Relaxed crystal structures

SmAgUO5 (P4/nmm), relaxed in r2SCAN:
{"group": "P4/nmm", "origin": 2, "cell": {"a": 3.912, "c": 14.145}, "sites": [["Ag", "2c", 0.25, 0.25, 0.4233], ["Sm", "2c", 0.25, 0.25, 0.7107], ["U", "2c", 0.25, 0.25, 0.0985], ["O", "2a", 0.75, 0.25, 0], ["O", "4f", 0.75, 0.25, 0.1811], ["O", "4f", 0.75, 0.25, 0.384]]}

SmAgUO5 (P21/c), relaxed in r2SCAN:
{"group": "P2_1/c", "cell": {"a": 8.087, "b": 5.462, "c": 11.621, "beta": 110.35}, "sites": [["U", "2a", 0, 0, 0], ["U", "2b", 0.5, 0, 0], ["Sm", "4e", 0.1589, 0.0724, 0.3258], ["Ag", "4e", 0.6414, 1.0384, 0.3348], ["O", "4e", 0.2429, 0.1676, 0.0029], ["O", "4e", 0.0062, 0.2515, 0.1346], ["O", "4e", 0.1018, 0.7833, 0.1512], ["O", "4e", 0.6238, 0.2859, 0.0826], ["O", "4e", 0.5863, 0.7961, 0.1644]]}

SmAgUO5 (R3m), relaxed in r2SCAN:
{"group": "R3m", "cell": {"a": 3.825, "c": 29.79}, "sites": [["U", "3a", 0, 0, 0], ["Sm", "3a", 0, 0, 0.4356], ["Ag", "3a", 0, 0, 0.8684], ["O", "3a", 0, 0, 0.0704], ["O", "3a", 0, 0, 0.9363], ["O", "3a", 0, 0, 0.7998], ["O", "3a", 0, 0, 0.3563], ["O", "3a", 0, 0, 0.6545]]}

SmAgUO5 (P212121), relaxed in r2SCAN:
{"group": "P2_12_12_1", "cell": {"a": 7.553, "b": 5.573, "c": 10.828}, "sites": [["U", "4a", 0.1869, 0.267, 0.3125], ["Sm", "4a", -0.0321, 0.8055, 0.5059], ["Ag", "4a", 0.3175, 0.7415, 0.1671], ["O", "4a", 0.9452, 0.0457, 0.3142], ["O", "4a", 0.265, -0.0387, 0.4053], ["O", "4a", 0.4237, 0.4429, 0.3275], ["O", "4a", 0.1328, 0.4588, 0.4668], ["O", "4a", 0.2504, 0.1613, 0.1415]]}

SmAgUO5 (P-1), relaxed in r2SCAN:
{"group": "P-1", "cell": {"a": 6.148, "b": 5.473, "c": 8.159, "alpha": 90.43, "beta": 111.24, "gamma": 109.54}, "sites": [["Ag", "2i", 0.1468, 0.3661, 0.6444], ["Sm", "2i", 0.1614, 0.3063, 0.1658], ["U", "1d", 0.5, 0, 0], ["U", "1f", 0.5, 0, 0.5], ["O", "2i", 0.1801, 0.0929, 0.9039], ["O", "2i", 0.2227, 0.6738, 0.3438], ["O", "2i", 0.2484, 0.6514, 0.9988], ["O", "2i", 0.2559, 0.182, 0.4578], ["O", "2i", 0.4835, 0.828, 0.7509]]}

SmAgUO5 (P21/c), relaxed in r2SCAN:
{"group": "P2_1/c", "cell": {"a": 14.925, "b": 5.608, "c": 5.806, "beta": 81.79}, "sites": [["U", "4e", 0.2837, 0.0013, 0.8028], ["Sm", "4e", 0.0758, 0.5194, 0.7157], ["Ag", "2b", 0.5, 0, 0], ["Ag", "2d", 0.5, 0, 0.5], ["O", "4e", 0.0125, 0.2531, -0.0109], ["O", "4e", 0.1655, 0.8538, 0.8279], ["O", "4e", 0.406, 0.1572, 0.7962], ["O", "4e", 0.2309, 0.1832, 0.1024], ["O", "4e", 0.3281, 0.8024, 0.5162]]}

NaSmUO5 (P21/c), relaxed in r2SCAN:
{"group": "P2_1/c", "cell": {"a": 14.35, "b": 5.44, "c": 5.918, "beta": 81.68}, "sites": [["U", "4e", 0.2971, 0.0035, 0.8119], ["Sm", "4e", 0.0803, 0.5151, 0.7171], ["Na", "2b", 0.5, 0, 0], ["Na", "2d", 0.5, 0, 0.5], ["O", "4e", 0.0112, 0.2514, -0.0111], ["O", "4e", 0.1819, 0.8201, 0.8589], ["O", "4e", 0.4121, 0.1959, 0.7817], ["O", "4e", 0.2334, 0.2132, 0.0961], ["O", "4e", 0.3599, 0.7616, 0.5455]]}

NaSmUO5 (P-1), relaxed in r2SCAN:
{"group": "P-1", "cell": {"a": 6.213, "b": 5.471, "c": 8.045, "alpha": 90.3, "beta": 109.38, "gamma": 111.52}, "sites": [["Na", "2i", 0.1468, 0.3442, 0.6618], ["Sm", "2i", 0.1595, 0.2978, 0.1704], ["U", "1d", 0.5, 0, 0], ["U", "1f", 0.5, 0, 0.5], ["O", "2i", 0.1877, 0.0962, 0.9009], ["O", "2i", 0.2295, 0.6454, 0.3656], ["O", "2i", 0.2417, 0.6487, 0.9981], ["O", "2i", 0.2393, 0.1378, 0.4593], ["O", "2i", 0.4892, 0.82, 0.7558]]}

SmAgUO5 (P21/c), relaxed in r2SCAN:
{"group": "P2_1/a", "cell": {"a": 7.958, "b": 5.553, "c": 11.27, "beta": 104.53}, "sites": [["U", "4e", 0.7612, 0.7766, 0.7574], ["Sm", "4e", 0.9091, 0.7645, 0.1018], ["Ag", "4e", 0.5576, 0.7713, 0.4484], ["O", "4e", 1.021, 0.912, 0.7643], ["O", "4e", 0.8164, 0.9829, 0.9229], ["O", "4e", 0.8594, 0.5001, 0.8805], ["O", "4e", 0.7453, 0.6252, 0.5985], ["O", "4e", 0.6198, 0.0808, 0.7075]]}

SmAgUO5 (P-1), relaxed in r2SCAN:
{"group": "P-1", "cell": {"a": 6.45, "b": 4.106, "c": 10.102, "alpha": 72.97, "beta": 90.22, "gamma": 71.15}, "sites": [["Ag", "2i", 0.2174, 0.4312, 0.4354], ["Sm", "2i", 0.2497, 0.0579, 0.0933], ["U", "2i", 0.2662, 0.7894, 0.7639], ["O", "2i", 0.0655, 0.9789, 0.2928], ["O", "2i", 0.144, 0.707, 0.9579], ["O", "2i", 0.3114, 0.8808, 0.5684], ["O", "2i", 0.3452, 0.1869, 0.8492], ["O", "2i", 0.3995, 0.4092, 0.1937]]}

SmAgUO5 (P21/c), relaxed in r2SCAN:
{"group": "P2_1/a", "cell": {"a": 7.919, "b": 5.528, "c": 10.984, "beta": 84.32}, "sites": [["U", "4e", 0.6342, 0.7751, 0.7572], ["Sm", "4e", 0.8894, 0.2318, 0.9044], ["Ag", "4e", 0.5848, 0.7749, 0.4457], ["O", "4e", 0.891, 0.9105, 0.7606], ["O", "4e", 0.6194, 0.9764, 0.9135], ["O", "4e", 0.6516, 0.496, 0.8983], ["O", "4e", 0.6893, 0.6257, 0.5987], ["O", "4e", 0.4934, 0.0749, 0.7158]]}

SmAgUO5 (Pbca), relaxed in r2SCAN:
{"group": "Pbca", "cell": {"a": 5.595, "b": 7.92, "c": 21.287}, "sites": [["U", "8c", 0.7793, 0.8462, 0.8759], ["Sm", "8c", 0.7648, 0.8731, 0.0524], ["Ag", "8c", 0.2273, 0.5796, 0.7722], ["O", "8c", 0.9158, 0.1046, 0.8789], ["O", "8c", 0.9842, 0.8433, 0.9608], ["O", "8c", 0.5024, 0.903, 0.9382], ["O", "8c", 0.6458, 0.8869, 0.7926], ["O", "8c", 0.0782, 0.7211, 0.85]]}

SmAgUO5 (R-3m), relaxed in r2SCAN:
{"group": "R-3m", "cell": {"a": 3.874, "c": 47.813}, "sites": [["Ag", "6c", 0, 0, 0.1143], ["Sm", "6c", 0, 0, 0.3988], ["U", "3a", 0, 0, 0], ["U", "3b", 0, 0, 0.5], ["O", "6c", 0, 0, 0.0407], ["O", "6c", 0, 0, 0.1765], ["O", "6c", 0, 0, 0.256], ["O", "6c", 0, 0, 0.3453], ["O", "6c", 0, 0, 0.4571]]}

SmAgUO5 (C2/m), relaxed in r2SCAN:
{"group": "C2/m", "cell": {"a": 34.995, "b": 3.87, "c": 6.742, "beta": 93.75}, "sites": [["Ag", "4i", 0.1677, 0, 0.3859], ["Ag", "4i", 0.3286, 0, 0.1044], ["Sm", "4i", 0.0879, 0, 0.6956], ["Sm", "4i", 0.4127, 0, 0.8063], ["U", "2a", 0, 0, 0], ["U", "2d", 0, 0.5, 0.5], ["U", "4i", 0.2496, 0, 0.7455], ["O", "4i", 0.0179, 0, 0.6666], ["O", "4i", 0.058, 0, 0.0134], ["O", "4i", 0.1056, 0, 0.368], ["O", "4i", 0.1928, 0, 0.7258], ["O", "4i", 0.2378, 0, 0.4093], ["O", "4i", 0.2654, 0, 0.0855], ["O", "4i", 0.306, 0, 0.7641], ["O", "4i", 0.3904, 0, 0.1316], ["O", "4i", 0.4428, 0, 0.479], ["O", "4i", 0.4826, 0, 0.8227]]}

SmAgUO5 (Cc), relaxed in r2SCAN:
{"group": "Ia", "cell": {"a": 7.961, "b": 5.68, "c": 11.625, "beta": 106.75}, "sites": [["U", "4a", 0, 0.0182, 0], ["Sm", "4a", 0.3479, 0.4835, 0.1327], ["Ag", "4a", 0.1944, 0.0059, 0.3085], ["O", "4a", 0.2601, 0.1594, 0.0098], ["O", "4a", 0.0517, 0.2089, 0.1613], ["O", "4a", 0.0977, 0.7131, 0.0948], ["O", "4a", 0.9594, 0.9003, 0.8337], ["O", "4a", 0.8588, 0.3142, 0.9488]]}

SmAgUO5 (P21/c), relaxed in r2SCAN:
{"group": "P2_1/c", "cell": {"a": 15.023, "b": 5.581, "c": 5.803, "beta": 80.84}, "sites": [["U", "4e", 0.2826, 0.012, 0.7897], ["Sm", "4e", 0.0759, 0.5164, 0.7131], ["Ag", "4e", 0.4688, 0.8332, 0.3369], ["O", "4e", 0.0108, 0.2527, 0.9897], ["O", "4e", 0.1686, 0.8534, 0.8151], ["O", "4e", 0.3937, 0.1785, 0.8018], ["O", "4e", 0.2244, 0.1843, 0.1043], ["O", "4e", 0.3315, 0.7989, 0.4848]]}

SmAgUO5 (Pca21), relaxed in r2SCAN:
{"group": "Pca2_1", "cell": {"a": 5.59, "b": 14.856, "c": 5.788}, "sites": [["U", "4a", 0.0107, 0.2824, 0.906], ["Sm", "4a", 0.5166, 0.0759, 0.743], ["Ag", "4a", 0.8547, 0.468, 0.5358], ["O", "4a", 0.2509, 0.0111, 0.9976], ["O", "4a", 0.8547, 0.168, 0.884], ["O", "4a", 0.1733, 0.395, 0.9507], ["O", "4a", 0.1825, 0.2252, 0.1978], ["O", "4a", 0.8035, 0.3306, 0.6196]]}

SmAgUO5 (P21/c), relaxed in r2SCAN:
{"group": "P2_1/c", "cell": {"a": 14.953, "b": 5.504, "c": 5.864, "beta": 88.41}, "sites": [["U", "4e", 0.2817, 0.0123, 0.8909], ["Sm", "4e", 0.076, 0.5153, 0.7396], ["Ag", "4e", 0.4754, 0.7558, 0.6178], ["O", "4e", 0.0102, 0.2518, 0.9925], ["O", "4e", 0.1719, 0.8336, 0.8956], ["O", "4e", 0.3874, 0.2062, 0.9097], ["O", "4e", 0.2197, 0.2065, 0.1682], ["O", "4e", 0.3356, 0.7705, 0.6288]]}

SmAgUO5 (P21/c), relaxed in r2SCAN:
{"group": "P2_1/c", "cell": {"a": 29.059, "b": 5.597, "c": 5.789, "beta": 85.55}, "sites": [["U", "2a", 0, 0, 0], ["U", "2b", 0.5, 0, 0], ["U", "4e", 0.2891, 0.0081, 0.6985], ["Sm", "4e", 0.1061, 0.4835, 0.1253], ["Sm", "4e", 0.1838, 0.5168, 0.5834], ["Ag", "4e", 0.3711, 0.9389, 0.1481], ["Ag", "4e", 0.4174, 0.0472, 0.5604], ["O", "4e", 0.0587, 0.1572, 0.9948], ["O", "4e", 0.0284, 0.8173, 0.7059], ["O", "4e", 0.1391, 0.7474, 0.863], ["O", "4e", 0.1508, 0.2531, 0.8466], ["O", "4e", 0.2295, 0.8624, 0.6962], ["O", "4e", 0.2614, 0.1752, 1.0079], ["O", "4e", 0.3122, 0.8114, 0.3947], ["O", "4e", 0.3488, 0.1512, 0.736], ["O", "4e", 0.4391, 0.8682, 0.9624], ["O", "4e", 0.4773, 0.1793, 0.3163]]}

SmAgUO5 (P21/c), relaxed in r2SCAN:
{"group": "P2_1/c", "cell": {"a": 14.493, "b": 5.597, "c": 5.782, "beta": 85.7}, "sites": [["U", "4e", 0.2892, 0.008, 0.8463], ["Sm", "4e", 0.0778, 0.5168, 0.7293], ["Ag", "4e", 0.455, 0.9364, 0.293], ["O", "4e", 0.0116, 0.2531, 0.9922], ["O", "4e", 0.1697, 0.8618, 0.8428], ["O", "4e", 0.4082, 0.1537, 0.8874], ["O", "4e", 0.2334, 0.1753, 0.1549], ["O", "4e", 0.3362, 0.811, 0.5436]]}

NaSmUO5 (P21/c), relaxed in r2SCAN:
{"group": "P2_1/c", "cell": {"a": 28.681, "b": 5.644, "c": 5.815, "beta": 84.6}, "sites": [["U", "2a", 0, 0, 0], ["U", "2b", 0.5, 0, 0], ["U", "4e", 0.2914, 0.0039, 0.6706], ["Sm", "4e", 0.1071, 0.4836, 0.1153], ["Sm", "4e", 0.1851, 0.5167, 0.5668], ["Na", "4e", 0.3624, 0.9794, 0.0827], ["Na", "4e", 0.428, 0.0162, 0.5928], ["O", "4e", 0.0595, 0.156, 0.9903], ["O", "4e", 0.0284, 0.8184, 0.7047], ["O", "4e", 0.14, 0.7472, 0.8506], ["O", "4e", 0.1523, 0.2532, 0.8323], ["O", "4e", 0.2307, 0.8607, 0.6767], ["O", "4e", 0.265, 0.1726, 0.9847], ["O", "4e", 0.3168, 0.7963, 0.3816], ["O", "4e", 0.3521, 0.1383, 0.6955], ["O", "4e", 0.4384, 0.8701, 0.9802], ["O", "4e", 0.4757, 0.2004, 0.3016]]}

NaSmUO5 (P21/c), relaxed in r2SCAN:
{"group": "P2_1/a", "cell": {"a": 7.918, "b": 5.588, "c": 11.356, "beta": 104.41}, "sites": [["U", "4e", 0.757, 0.7744, 0.7567], ["Sm", "4e", 0.9037, 0.7666, 0.1031], ["Na", "4e", 0.6289, 0.7549, 0.4096], ["O", "4e", 0.0141, 0.9263, 0.7598], ["O", "4e", 0.8108, 0.9741, 0.9245], ["O", "4e", 0.8612, 0.4913, 0.8725], ["O", "4e", 0.7463, 0.6295, 0.6016], ["O", "4e", 0.6321, 0.0783, 0.7013]]}

SmAgUO5 (P-1), relaxed in r2SCAN:
{"group": "P-1", "cell": {"a": 6.408, "b": 6.606, "c": 6.599, "alpha": 99.41, "beta": 99.52, "gamma": 113.79}, "sites": [["Ag", "2i", 0.2273, 0.9163, 0.4824], ["Sm", "2i", 0.3087, 0.6625, 0.9432], ["U", "1a", 0, 0, 0], ["U", "1h", 0.5, 0.5, 0.5], ["O", "2i", 0.013, 0.3012, 0.9426], ["O", "2i", 0.1807, 0.1741, 0.341], ["O", "2i", 0.2963, 0.6568, 0.5889], ["O", "2i", 0.3052, 0.0299, 0.9371], ["O", "2i", 0.4972, 0.4385, 0.7866]]}

SmAgUO5 (P-1), relaxed in r2SCAN+rVV10:
{"group": "P-1", "cell": {"a": 6.378, "b": 6.601, "c": 6.557, "alpha": 99.39, "beta": 99.53, "gamma": 113.98}, "sites": [["Ag", "2i", 0.2264, 0.9169, 0.4826], ["Sm", "2i", 0.3074, 0.6626, 0.943], ["U", "1a", 0, 0, 0], ["U", "1h", 0.5, 0.5, 0.5], ["O", "2i", 0.0119, 0.3006, 0.9394], ["O", "2i", 0.1775, 0.1747, 0.3422], ["O", "2i", 0.2952, 0.6569, 0.5877], ["O", "2i", 0.3057, 0.03, 0.9359], ["O", "2i", 0.4968, 0.4392, 0.7878]]}

SmAgUO5 (P21/c), relaxed in r2SCAN+rVV10:
{"group": "P2_1/c", "cell": {"a": 28.812, "b": 5.576, "c": 5.751, "beta": 86.32}, "sites": [["U", "2a", 0, 0, 0], ["U", "2b", 0.5, 0, 0], ["U", "4e", 0.2899, 0.0089, 0.7025], ["Sm", "4e", 0.1061, 0.4844, 0.1247], ["Sm", "4e", 0.1845, 0.5161, 0.5875], ["Ag", "4e", 0.3719, 0.9378, 0.148], ["Ag", "4e", 0.4171, 0.0503, 0.562], ["O", "4e", 0.0596, 0.1513, 1.0013], ["O", "4e", 0.028, 0.8206, 0.7], ["O", "4e", 0.1395, 0.7471, 0.864], ["O", "4e", 0.1511, 0.2533, 0.8488], ["O", "4e", 0.2296, 0.8669, 0.6936], ["O", "4e", 0.2623, 0.1715, 0.0161], ["O", "4e", 0.3128, 0.8146, 0.3951], ["O", "4e", 0.3498, 0.1532, 0.7505], ["O", "4e", 0.4392, 0.8633, 0.9547], ["O", "4e", 0.4768, 0.1779, 0.3173]]}
